Relaxed structures: amorphous SiO2/HfO2 with an oxide layer of 75% Tc and 25% In

Each slab has the added oxide between SiO2 below and HfO2 above. Learned potentials melted, quenched and relaxed it. DFT then relaxed only its middle, for up to 12 steps.

A slab (Hf24In2O120Si24Tc6), relaxed in r2SCAN:
176
Lattice="10.5 0 0 0 10.5 0 0 0 32" pbc="T T F"
O 8.124 0.929 5.427
O 9.106 3.44 5.627
O 7.974 6.078 5.571
O 7.489 8.835 5.644
O 5.513 0.102 5.74
O 0.269 1.223 5.699
Si 9.298 1.867 6.065
Si 7.098 10.354 6.089
O 2.879 0.58 6.239
O 4.642 2.486 6.332
Si 8.251 4.642 6.349
Si 7.268 7.373 6.324
O 5.643 7.14 6.364
O 6.774 4.021 6.549
O 1.047 9.253 6.504
Si 1.318 0.357 6.619
Si 4.408 0.924 6.623
O 4.247 4.987 6.586
O 2.831 7.26 6.683
Si 5.257 3.793 7.018
Si 4.265 6.544 7.006
Si 1.547 7.996 7.41
O 7.22 0.104 7.7
O 9.171 1.807 7.685
O 9.016 5.047 7.739
O 0.276 7.023 7.692
O 8.074 7.434 7.758
O 4.71 0.629 8.213
O 1.049 0.831 8.156
Si 9.333 6.546 8.312
O 5.75 8.758 8.517
O 5.366 3.629 8.631
O 4.401 6.579 8.628
Si 10.263 1.562 8.838
O 2.059 8.61 8.817
Si 6.03 10.327 8.754
O 2.837 3.448 9.191
O 0.183 3.063 9.281
Si 5.135 7.684 9.528
Si 4.319 3.546 9.839
O 9.377 6.625 9.935
O 9.754 0.656 10.082
Si 1.491 3.497 10.094
O 6.397 0.083 10.299
Si 2.542 8.771 10.336
O 6.27 7.055 10.463
O 4.127 8.515 10.476
O 1.367 4.997 10.646
O 4.542 2.258 10.796
O 4.431 4.846 10.809
O 2.237 10.263 10.853
O 1.899 7.589 11.201
O 1.617 2.411 11.279
O 9.732 8.788 11.363
Si 9.431 7.187 11.47
Si 9.648 10.403 11.53
Si 1.575 6.126 11.781
Si 1.848 0.94 11.902
Si 6.635 10.407 11.906
Si 6.483 7.277 12.053
O 8.203 0.241 12.178
O 8.048 6.918 12.289
Si 4.503 2.03 12.408
Si 4.338 5.068 12.416
O 0.065 6.393 12.351
O 6.284 8.875 12.392
O 0.39 0.442 12.47
O 5.745 1.017 12.71
O 2.819 5.635 12.734
O 5.453 6.225 12.805
O 3.141 1.222 12.861
O 4.575 3.557 13.055
O 8.772 9.371 14.703
O 0.652 8.013 15.129
Tc 9.82 8.787 15.857
O 4.709 3.976 16.159
O 1.841 5.406 16.166
O 5.873 6.86 16.483
O 1.182 2.112 16.62
O 2.752 9.184 16.582
In 2.203 7.213 16.836
O 9.028 7.582 16.845
O 10.463 10.044 16.858
In 0.864 4.035 17.24
O 4.547 1.534 17.549
O 5.413 9.235 17.536
Tc 4.524 3.262 17.655
O 2.699 10.003 17.76
Tc 5.645 7.557 17.989
O 7.709 10.289 17.953
Hf 1.112 0.93 18.092
O 9.533 4.725 18.097
O 3.019 3.754 18.43
O 4.053 6.901 18.43
O 0.869 7.072 18.505
O 8.246 2.414 18.663
O 5.777 3.739 18.715
Hf 9.327 6.562 18.739
O 7.151 6.995 18.779
O 0.639 2.857 19.094
Hf 4.439 10.397 19.148
O 9.895 0.538 19.212
Tc 8.114 0.738 19.271
O 2.612 1.196 19.589
O 6.11 1.161 19.694
O 9.627 8.389 19.776
O 5.429 8.72 19.918
Hf 9.331 3.609 20.116
O 2.856 9.09 20.135
Hf 1.903 7.279 20.302
Hf 2.173 3.243 20.524
O 1.88 5.285 20.493
O 9.657 5.638 20.511
O 7.434 4.457 20.773
O 8.076 10.025 20.764
Hf 6.109 2.919 20.982
O 4.203 3.767 21.02
O 8.238 2.021 21.11
O 4.285 0.146 21.212
O 0.736 10.037 21.202
Tc 2.395 0.072 21.506
O 0.371 3.449 21.465
Tc 9.63 8.736 21.501
O 3.389 7.016 21.69
O 0.613 7.419 21.832
Hf 4.787 8.56 21.768
O 2.271 1.704 22.08
O 8.51 7.473 22.147
O 5.788 6.795 22.198
Hf 0.53 5.312 22.365
Hf 7.537 5.696 22.428
Hf 7.46 0.526 22.539
O 6.031 1.804 22.541
Hf 4.208 5.323 22.453
O 2.767 9.453 22.841
O 5.978 4.379 22.918
O 2.367 4.548 22.94
O 6.146 9.527 22.897
O 9.332 9.864 22.89
O 9.262 4.676 22.993
O 0.66 0.384 24.595
O 4.16 0.391 24.592
O 7.66 0.391 24.594
O 0.664 5.634 24.599
O 4.16 5.643 24.596
O 7.659 5.644 24.599
O 0.662 3.108 24.789
O 4.161 3.116 24.792
O 7.664 3.118 24.787
O 0.66 8.358 24.78
O 4.161 8.365 24.794
O 7.66 8.365 24.792
Hf 2.411 4.23 25.082
Hf 5.912 4.234 25.077
Hf 9.414 4.232 25.081
Hf 2.409 9.479 25.073
Hf 5.91 9.482 25.079
Hf 9.411 9.481 25.075
Hf 0.66 1.641 26.18
Hf 4.16 1.643 26.178
Hf 7.661 1.647 26.176
Hf 0.661 6.896 26.178
Hf 4.16 6.894 26.183
Hf 7.66 6.897 26.183
O 2.409 0.349 26.545
O 5.908 0.353 26.549
O 9.409 0.351 26.547
O 2.409 2.79 26.61
O 5.913 2.794 26.602
O 9.411 2.793 26.607
O 2.413 5.601 26.553
O 5.909 5.603 26.551
O 9.411 5.603 26.552
O 2.405 8.043 26.605
O 5.911 8.045 26.611
O 9.414 8.045 26.603

A slab (Hf24In2O120Si24Tc6), relaxed in r2SCAN:
176
Lattice="10.5 0 0 0 10.5 0 0 0 32" pbc="T T F"
O 7.371 4.934 5.51
O 4.651 5.591 5.482
O 2.756 3.813 5.718
O 6.246 7.569 5.697
O 1.428 1.684 5.758
O 9.384 2.866 5.752
O 9.777 0.232 6.022
Si 6.162 5.963 5.999
O 4.251 1.66 6.184
Si 10.389 1.69 6.326
Si 8.045 3.649 6.339
Si 3.29 5.213 6.301
O 2.093 6.323 6.313
O 6.211 10.37 6.323
Si 2.782 2.344 6.406
O 6.855 2.518 6.362
O 8.3 8.687 6.47
Si 6.706 8.83 6.643
O 0.492 8.458 6.66
Si 5.757 1.38 6.797
Si 9.676 9.382 6.906
Si 1.117 7.121 7.352
O 6.214 5.723 7.605
O 8.59 4.231 7.779
O 3.717 4.89 7.831
O 10.267 6.33 7.838
O 10.495 1.789 7.957
O 2.528 2.356 8.025
O 6.161 8.542 8.14
O 5.701 1.542 8.41
O 9.468 9.701 8.476
O 0.676 4.146 8.642
Si 9.78 4.975 8.604
Si 5.046 5.304 8.637
O 2.06 7.514 8.623
Si 1.121 2.605 8.799
O 2.44 10.47 9.004
O 5.421 3.984 9.488
O 4.753 6.543 9.549
Si 5.335 8.044 9.493
Si 2.351 8.892 9.473
Si 5.422 2.391 9.767
O 3.95 8.804 9.903
Si 9.946 9.652 10.047
O 9.334 5.26 10.119
O 0.897 8.946 10.245
Si 2.672 0.986 10.293
O 1.476 2.109 10.275
O 4.06 1.779 10.374
O 9.794 0.627 10.738
O 6.441 7.913 10.652
O 6.523 2.251 10.947
O 8.969 8.648 10.869
O 6.923 10.294 11.248
Si 7.488 8.817 11.448
O 2.459 0.075 11.59
O 9.84 3.22 11.736
Si 9.379 4.776 11.663
O 7.676 4.759 11.942
Si 6.81 1.152 12.106
Si 9.78 1.605 12.068
O 9.986 5.819 12.674
O 8.284 1.439 12.752
O 0.524 1.162 13.015
O 7.499 8.393 13.023
Si 1.707 10.494 13.05
O 5.715 6.564 13.088
O 5.596 1.001 13.168
O 5.533 3.66 13.275
Tc 6.539 4.986 13.283
O 1.012 9.091 13.337
O 4.925 8.998 13.474
In 0.064 7.396 13.918
Si 6.142 8.026 13.861
O 3.017 0.322 13.996
Si 4.618 0.022 14.063
O 1.896 6.393 14.348
O 7.524 5.045 14.625
O 2.344 3.657 14.752
O 4.485 5.375 14.994
Tc 2.807 5.191 15.246
O 6.435 7.823 15.414
O 9.309 7.504 15.497
O 5.137 10.496 15.572
O 7.628 2.842 16.131
Hf 7.933 7.039 16.776
O 2.473 5.376 16.92
O 3.876 7.811 16.928
O 6.682 5.384 17.019
Hf 5.236 9.19 17.059
O 0.212 1.961 17.251
O 9.472 5.471 17.342
Tc 6.808 3.636 17.358
O 5.278 2.971 17.472
O 6.938 8.456 17.899
O 0.97 7.09 18.005
O 8.555 0.728 18.228
Hf 3.221 6.85 18.497
O 0.651 10.108 18.538
O 4.531 10.351 18.454
Tc 10.167 1.068 18.556
O 7.678 3.428 18.844
Tc 10.308 6.066 18.775
O 4.081 5.1 18.939
O 8.51 6.953 18.855
O 0.929 4.704 18.996
O 4.872 7.763 19.505
O 2.507 8.396 19.674
O 10.39 2.229 19.942
Hf 6.89 7.688 20.014
Hf 4.165 9.611 20.184
O 0.023 7.314 20.303
O 2.429 0.248 20.518
O 9.576 5.034 20.519
O 6.261 5.691 20.494
O 9.702 10.276 20.543
Hf 0.902 9.266 20.584
Hf 4.526 4.456 20.707
O 2.541 5.969 20.696
O 6.17 9.791 20.699
In 7.585 4.093 20.925
Hf 0.915 3.911 20.984
O 5.639 2.837 21.087
O 2.822 3.166 21.071
O 8.041 2.195 21.582
O 8.088 7.694 21.571
Hf 6.359 0.939 21.941
Hf 9.599 1.054 22.051
Hf 2.502 1.381 22.122
Hf 9.504 6.49 22.093
O 3.869 7.962 22.08
O 4.355 0.397 22.325
O 0.675 2.445 22.312
Tc 2.725 6.723 22.273
O 1.247 7.722 22.326
O 0.945 5.213 22.548
O 0.961 10.381 22.521
O 8.179 5.096 22.635
O 4.027 5.296 22.564
O 7.952 10.462 22.665
O 2.658 1.153 24.224
O 6.153 1.152 24.218
O 9.662 1.155 24.216
O 2.659 6.402 24.22
O 6.156 6.403 24.22
O 9.659 6.405 24.218
O 2.657 3.88 24.414
O 6.154 3.881 24.409
O 9.655 3.883 24.411
O 2.659 9.128 24.412
O 6.155 9.131 24.416
O 9.658 9.135 24.412
Hf 0.906 5 24.704
Hf 4.405 5 24.705
Hf 7.905 5 24.703
Hf 4.406 10.249 24.709
Hf 7.906 10.248 24.703
Hf 0.91 10.251 24.705
Hf 2.656 2.415 25.806
Hf 6.154 2.414 25.799
Hf 9.656 2.413 25.799
Hf 2.657 7.664 25.803
Hf 6.156 7.663 25.804
Hf 9.658 7.666 25.8
O 0.906 1.125 26.175
O 4.407 1.126 26.178
O 7.907 1.125 26.169
O 0.904 3.566 26.229
O 4.406 3.567 26.231
O 7.903 3.564 26.225
O 0.907 6.376 26.172
O 4.406 6.375 26.175
O 7.908 6.375 26.172
O 0.907 8.818 26.23
O 4.405 8.816 26.236
O 7.907 8.816 26.229

A slab (Hf24In2O120Si24Tc6), relaxed in r2SCAN:
176
Lattice="10.5 0 0 0 10.5 0 0 0 32" pbc="T T F"
O 0.847 8.879 5.348
O 0.932 1.259 5.563
O 0.265 6.257 5.674
O 2.784 7.264 5.69
Si 1.23 7.497 6.118
Si 0.783 10.255 6.199
O 1.045 3.868 6.268
O 8.918 4.305 6.337
O 5.348 8.243 6.3
O 4.71 5.647 6.428
Si 4.135 7.156 6.547
Si 10.377 4.962 6.581
Si 1.398 2.364 6.692
O 9.794 10.191 6.795
O 8.168 1.87 6.918
O 2.973 2.084 6.994
O 4.761 0.127 7.084
O 6.418 3.913 7.115
O 2.071 10.156 7.217
Si 7.937 3.423 7.292
O 7.31 9.97 7.3
Si 5.804 9.42 7.368
Si 8.584 0.428 7.542
Si 3.33 0.616 7.623
Si 5.347 4.935 7.743
O 1.03 7.616 7.747
O 0.608 2.029 8.073
O 10.328 5.417 8.144
O 3.703 7.353 8.105
O 4.253 4.157 8.652
O 5.888 6.121 8.765
O 8.192 3.64 8.865
Si 0.256 6.779 8.912
O 5.713 8.797 8.872
O 9.165 0.664 9.064
O 3.46 0.611 9.231
Si 4.938 7.411 9.162
Si 0.01 1.456 9.487
O 9.515 7.65 9.574
Si 4.024 3.568 10.129
O 1.222 6.349 10.142
O 2.599 2.787 10.298
O 1.133 0.642 10.369
O 5.2 2.461 10.363
Si 8.84 3.705 10.381
Si 2.663 1.171 10.493
O 10.031 2.624 10.466
O 4.227 7.431 10.582
O 9.603 5.039 10.929
Si 9.058 8.022 11.114
O 6.479 0.246 11.345
O 3.944 4.7 11.279
O 8.98 9.642 11.379
O 7.688 3.398 11.475
Si 0.394 5.873 11.474
O 7.557 7.507 11.54
Si 5.276 1.34 11.555
O 3.715 0.812 11.709
O 10.199 7.258 12.047
Si 3.928 7.887 12.076
O 2.584 8.819 12.248
Si 7.825 10.403 12.271
O 1.487 5.116 12.421
Si 3.122 5.083 12.646
O 5.259 8.544 12.647
O 5.758 2.167 12.858
Si 7.325 2.672 12.898
Si 6.752 7.933 12.933
O 8.257 1.317 12.952
O 3.58 6.609 12.982
O 7.495 9.302 13.436
O 0.481 10.155 13.723
O 3.784 4.288 13.879
O 6.662 6.691 13.918
Tc 1.698 9.022 13.883
O 7.317 3.692 14.129
In 5.703 4.934 14.187
O 9.658 5.189 14.299
O 1.083 7.592 14.521
O 2.836 9.591 14.974
O 2.765 1.91 15.542
Tc 9.746 5.268 15.956
O 5.504 5.667 16.305
O 6.415 0.198 16.489
O 0.815 4.785 16.534
O 9.392 6.879 16.562
O 8.618 4.204 16.706
O 0.931 0.542 17.09
Tc 2.447 1.297 17.078
O 3.653 0.212 17.537
O 3.228 5.276 17.884
Tc 4.947 5.289 17.89
O 8.118 9.125 18.041
Tc 7.03 10.498 18.015
O 2.473 2.705 18.224
O 5.565 3.767 18.317
O 7.734 1.487 18.519
Hf 1.341 4.337 18.649
O 10.235 3.279 18.698
O 7.95 5.787 18.714
Hf 9.164 7.315 18.668
O 0.264 6.18 18.987
Hf 8.426 3.908 19.102
O 5.407 6.483 19.053
O 10.494 9.088 19.142
O 5.731 10.045 19.078
O 1.836 0.292 19.923
O 7.188 3.393 20.6
O 1.747 4.743 20.562
Tc 0.619 9.839 20.573
O 9.082 7.466 20.707
O 9.359 4.593 20.813
O 3.895 8.033 20.907
O 9.825 0.438 21
O 4.109 1.051 21.016
O 4.498 4.328 21.12
O 1.127 8.015 21.064
Hf 5.111 9.708 21.138
Hf 0.224 6.093 21.179
In 5.297 6.356 21.259
O 6.638 0.6 21.476
Hf 5.539 2.532 21.487
O 6.476 8.314 21.559
O 1.725 2.71 22.342
O 6.992 5.889 22.325
Hf 8.161 4.229 22.444
Hf 2.826 4.396 22.376
O 1.515 9.917 22.367
Hf 8.3 0.966 22.548
Hf 2.735 1.099 22.536
Hf 8.128 7.696 22.474
Hf 2.671 7.924 22.513
O 1.629 6.115 22.662
O 9.455 6.097 22.947
O 4.105 9.655 22.947
O 4.163 2.642 23.034
O 9.407 2.597 22.958
O 6.863 2.675 22.959
O 4.069 6.268 22.968
O 8.946 9.566 22.978
O 2.937 0.893 24.619
O 8.184 0.891 24.615
O 2.932 4.384 24.621
O 8.182 4.384 24.622
O 2.936 7.883 24.622
O 8.184 7.881 24.62
O 0.21 0.887 24.815
O 5.461 0.886 24.811
O 0.208 4.386 24.824
O 5.459 4.385 24.818
O 0.21 7.884 24.818
O 5.46 7.884 24.815
Hf 4.344 2.635 25.103
Hf 9.595 2.635 25.108
Hf 4.345 6.133 25.105
Hf 9.595 6.135 25.111
Hf 4.348 9.636 25.104
Hf 9.598 9.636 25.102
Hf 1.682 0.886 26.203
Hf 6.932 0.886 26.199
Hf 1.681 4.384 26.207
Hf 6.93 4.384 26.206
Hf 1.681 7.884 26.206
Hf 6.93 7.884 26.203
O 0.532 2.634 26.634
O 2.973 2.635 26.577
O 5.782 2.634 26.628
O 8.224 2.634 26.579
O 0.532 6.137 26.638
O 2.972 6.134 26.576
O 5.782 6.136 26.631
O 8.222 6.135 26.581
O 0.535 9.636 26.629
O 2.975 9.638 26.574
O 5.785 9.637 26.628
O 8.224 9.638 26.569
